Relaxed structures: Pnma BaH2(100) on Fd-3m C(100)

2 cells of BaH2(100) on 10 of C(100), with [010] along [01-2]; the film is strained by +1.7% and −3.6% in the plane and +0.4% along its normal. The learned potential PET-MAD placed the film on the substrate, for up to three pairs of terminations. DFT then relaxed up to 6 Å on each side of the interface, with the rest of the substrate held and the rest of the film rigid, and the same atoms of each slab alone.

The interface (24 Ba, 160 C and 68 H atoms), relaxed in r2SCAN+rVV10:
252
Lattice="2.5165 7.5494 0 -7.5494 2.5165 0 0 0 48" pbc="T T F"
H -2.762 1.26 6.6
H -0.246 1.26 6.6
H -5.279 3.776 6.6
H -2.762 3.776 6.6
H -0.246 3.776 6.6
H -5.279 6.292 6.6
H -2.762 6.293 6.6
H -0.246 6.292 6.6
H -5.279 8.809 6.6
H -2.762 8.809 6.6
H -1.362 1.256 7.365
H -6.395 3.772 7.365
H -3.878 3.772 7.365
H -1.362 3.772 7.365
H 1.155 3.772 7.365
H -3.878 6.288 7.365
H -1.362 6.288 7.365
H 1.155 6.288 7.365
H -3.878 8.805 7.365
H -1.362 8.805 7.365
C -2.368 1.259 7.617
C 0.148 1.259 7.617
C -4.884 3.776 7.617
C -2.368 3.775 7.617
C 0.149 3.775 7.617
C -4.884 6.292 7.617
C -2.368 6.292 7.617
C 0.149 6.292 7.617
C -4.884 8.808 7.617
C -2.368 8.808 7.617
C -5.038 2.517 8.452
C -2.522 2.517 8.452
C -0.005 2.517 8.452
C -5.038 5.034 8.452
C -2.522 5.034 8.452
C -0.005 5.033 8.452
C -2.522 7.55 8.452
C -0.005 7.55 8.452
C 2.511 7.55 8.452
C -5.038 7.55 8.452
C -6.293 2.517 9.351
C -3.776 2.517 9.351
C -1.26 2.517 9.351
C -6.293 5.033 9.351
C -3.776 5.033 9.351
C -1.26 5.033 9.351
C 1.257 5.033 9.351
C -3.776 7.55 9.351
C -1.26 7.55 9.351
C 1.257 7.55 9.351
C -3.774 1.258 10.234
C -1.258 1.258 10.234
C -6.291 3.775 10.234
C -3.774 3.775 10.234
C -1.258 3.774 10.234
C 1.259 3.774 10.234
C -3.774 6.291 10.234
C -1.258 6.291 10.234
C 1.259 6.291 10.234
C -3.774 8.807 10.234
C -2.517 1.258 11.122
C 0 1.258 11.122
C -5.033 3.774 11.122
C -2.517 3.774 11.122
C 0 3.774 11.122
C -5.033 6.291 11.122
C -2.517 6.291 11.122
C 0 6.291 11.122
C -5.033 8.807 11.122
C -2.517 8.807 11.122
C 0 0 12.008
C -5.033 2.517 12.008
C -2.517 2.517 12.008
C 0 2.516 12.008
C -5.033 5.033 12.008
C -2.517 5.033 12.008
C 0 5.033 12.008
C -5.033 7.549 12.008
C -2.517 7.549 12.008
C 0 7.549 12.008
C -6.291 2.517 12.898
C -3.775 2.517 12.898
C -1.258 2.517 12.898
C -6.291 5.033 12.898
C -3.775 5.033 12.898
C -1.258 5.033 12.898
C 1.258 5.033 12.898
C -3.775 7.549 12.898
C -1.258 7.549 12.898
C 1.258 7.549 12.898
C -3.775 1.258 13.787
C -1.258 1.258 13.787
C -6.291 3.775 13.787
C -3.775 3.775 13.787
C -1.258 3.775 13.787
C 1.258 3.775 13.787
C -3.775 6.291 13.787
C -1.258 6.291 13.787
C 1.258 6.291 13.787
C -3.775 8.808 13.787
C -2.517 1.258 14.677
C 0 1.258 14.677
C -5.033 3.775 14.677
C -2.517 3.775 14.677
C 0 3.775 14.677
C -5.033 6.291 14.677
C -2.517 6.291 14.677
C 0 6.291 14.677
C -5.033 8.808 14.677
C -2.516 8.808 14.677
C 0 0 15.567
C -5.033 2.517 15.567
C -2.517 2.517 15.567
C 0 2.516 15.567
C -5.033 5.033 15.567
C -2.517 5.033 15.567
C 0 5.033 15.567
C -5.033 7.549 15.567
C -2.517 7.549 15.567
C 0 7.549 15.567
C -6.291 2.517 16.456
C -3.775 2.517 16.456
C -1.258 2.517 16.456
C -6.291 5.033 16.456
C -3.775 5.033 16.456
C -1.258 5.033 16.456
C 1.258 5.033 16.456
C -3.775 7.549 16.456
C -1.258 7.549 16.456
C 1.258 7.549 16.456
C -3.774 1.265 17.334
C -1.255 1.259 17.334
C -1.264 3.773 17.338
C -6.29 6.287 17.338
C -1.268 6.29 17.336
C 1.268 6.293 17.334
C -6.289 3.761 17.352
C -3.775 3.789 17.356
C -3.774 6.298 17.37
C -3.775 8.8 17.366
C -0.002 1.219 18.241
C -2.512 1.297 18.203
C -0.005 3.737 18.202
C 0.002 6.292 18.166
C -2.506 8.791 18.242
C -5.032 3.775 18.251
C -2.513 3.81 18.25
C -5.043 6.312 18.258
C -2.512 6.289 18.288
C -5.04 8.808 18.288
C -0.005 5.013 19
C 0.011 7.578 18.998
C -0.011 2.416 19.114
C -4.999 2.469 19.112
C -2.512 2.606 19.128
C -5.059 5.083 19.126
C -2.513 5.029 19.215
C -2.485 7.547 19.169
C 2.506 7.544 19.204
C -5.069 7.565 19.19
C -3.77 2.533 20.024
C -1.262 2.512 20.049
C -6.301 5.003 20.029
C -1.173 5.019 20.039
C 1.159 5.026 20.022
C -1.177 7.573 19.988
C 1.158 7.566 20.023
C -6.215 2.477 20.079
C -3.829 5.046 20.102
C -3.754 7.574 20.129
C 0.74 3.75 20.726
C -0.713 6.308 20.665
C 0.703 6.3 20.73
C -3.411 1.265 20.771
C -1.733 1.269 20.846
C -5.836 3.757 20.849
C -0.727 3.755 20.804
C -4.177 3.779 20.921
C -3.796 6.308 20.904
C -3.702 8.821 20.958
H -6.298 3.672 21.847
H -4.464 6.32 21.788
H -1.339 1.22 21.871
Ba -2.449 5.399 23.178
Ba -3.998 2.069 23.322
Ba -5.425 8.706 23.337
Ba 0.409 2.683 23.675
H -1.612 0.829 24.063
H -4.701 4.461 24.054
H -0.08 5.184 24.097
H -3.147 7.779 24.089
H -1.802 3.317 24.977
H -6.696 2.855 25.155
H -5.65 6.705 25.354
H -2.674 5.779 25.925
H -4.012 1.874 26.046
Ba -4.709 4.312 26.633
Ba -3.546 8.066 26.669
Ba -1.666 1.204 26.75
Ba -0.405 4.957 26.769
H 0.413 2.6 27.421
H 1.671 6.375 27.421
H -2.544 3.579 28.164
H -1.286 7.353 28.164
H -5.85 2.575 28.614
H -4.592 6.349 28.614
H -1.26 1.043 29.356
H -0.002 4.817 29.356
Ba 0.795 2.455 30.019
Ba 2.053 6.23 30.019
Ba -3.61 1.825 30.141
Ba -2.351 5.6 30.141
H -4.404 4.186 30.805
H -3.146 7.961 30.805
H -1.446 3.205 31.546
H -0.188 6.979 31.546
H -6.947 2.953 31.999
H -5.689 6.728 31.999
H -3.99 1.97 32.742
H -2.732 5.744 32.742
Ba -4.784 4.332 33.404
Ba -3.525 8.107 33.404
Ba -1.638 1.187 33.528
Ba -0.38 4.961 33.528
H 0.413 2.6 34.193
H 1.671 6.375 34.193
H -2.544 3.579 34.936
H -1.286 7.353 34.936
H -5.85 2.575 35.386
H -4.592 6.349 35.386
H -1.26 1.043 36.128
H -0.002 4.817 36.128
Ba 0.785 2.465 36.828
Ba 2.043 6.24 36.828
Ba -3.599 1.833 36.907
Ba -2.34 5.607 36.907
H -4.409 4.199 37.582
H -3.151 7.974 37.582
H -1.448 3.209 38.333
H -0.19 6.984 38.333
H -6.909 2.933 38.85
H -5.651 6.707 38.85
H -4.064 1.986 39.461
H -2.806 5.76 39.461
Ba -4.755 4.315 40.16
Ba -3.497 8.09 40.16
Ba -1.71 1.207 40.455
Ba -0.452 4.981 40.455
H 0.485 2.572 41.114
H 1.743 6.346 41.114
H -2.54 3.579 41.404
H -1.282 7.353 41.404

The strained slab of Pnma BaH2(100) alone (24 Ba and 48 H atoms), relaxed in r2SCAN+rVV10:
72
Lattice="2.5165 7.5494 0 -7.5494 2.5165 0 0 0 33.6" pbc="T T F"
H -5.915 2.813 7.175
H -4.656 6.587 7.175
H -1.391 1.307 7.449
H -0.133 5.081 7.449
Ba 0.806 2.67 8.115
Ba 2.065 6.445 8.115
Ba -3.7 2.076 8.412
Ba -2.442 5.85 8.412
H -4.397 4.403 9.11
H -3.139 8.177 9.11
H -1.549 3.453 9.721
H -0.291 7.228 9.721
H -7.015 3.177 10.235
H -5.756 6.952 10.235
H -4.054 2.19 10.99
H -2.796 5.964 10.99
Ba -1.696 1.407 11.743
Ba -4.863 4.556 11.663
Ba -0.438 5.181 11.743
Ba -3.604 8.331 11.663
H 0.345 2.827 12.442
H 1.603 6.602 12.442
H -2.612 3.805 13.185
H -1.354 7.58 13.185
H -5.919 2.801 13.635
H -4.66 6.576 13.635
H -1.328 1.27 14.377
H -0.07 5.044 14.377
Ba 0.726 2.682 15.04
Ba 1.984 6.457 15.04
Ba -3.678 2.052 15.163
Ba -2.42 5.827 15.163
H -4.472 4.413 15.826
H -3.214 8.188 15.826
H -1.514 3.432 16.567
H -0.256 7.206 16.567
H -7.015 3.18 17.02
H -5.757 6.955 17.02
H -4.058 2.197 17.763
H -2.8 5.971 17.763
Ba -4.852 4.559 18.425
Ba -3.594 8.334 18.425
Ba -1.706 1.413 18.55
Ba -0.448 5.188 18.55
H 0.345 2.827 19.214
H 1.603 6.602 19.214
H -2.612 3.805 19.957
H -1.354 7.58 19.957
H -5.919 2.801 20.407
H -4.66 6.576 20.407
H -1.328 1.27 21.149
H -0.07 5.044 21.149
Ba 0.717 2.692 21.849
Ba 1.975 6.466 21.849
Ba -3.667 2.059 21.929
Ba -2.409 5.834 21.929
H -4.478 4.426 22.604
H -3.219 8.201 22.604
H -1.517 3.436 23.354
H -0.258 7.211 23.354
H -6.977 3.16 23.871
H -5.719 6.934 23.871
H -4.132 2.212 24.482
H -2.874 5.987 24.482
Ba -4.824 4.542 25.182
Ba -3.565 8.317 25.182
Ba -1.778 1.434 25.476
Ba -0.52 5.208 25.476
H 0.417 2.799 26.135
H 1.675 6.573 26.135
H -2.608 3.805 26.425
H -1.35 7.58 26.425
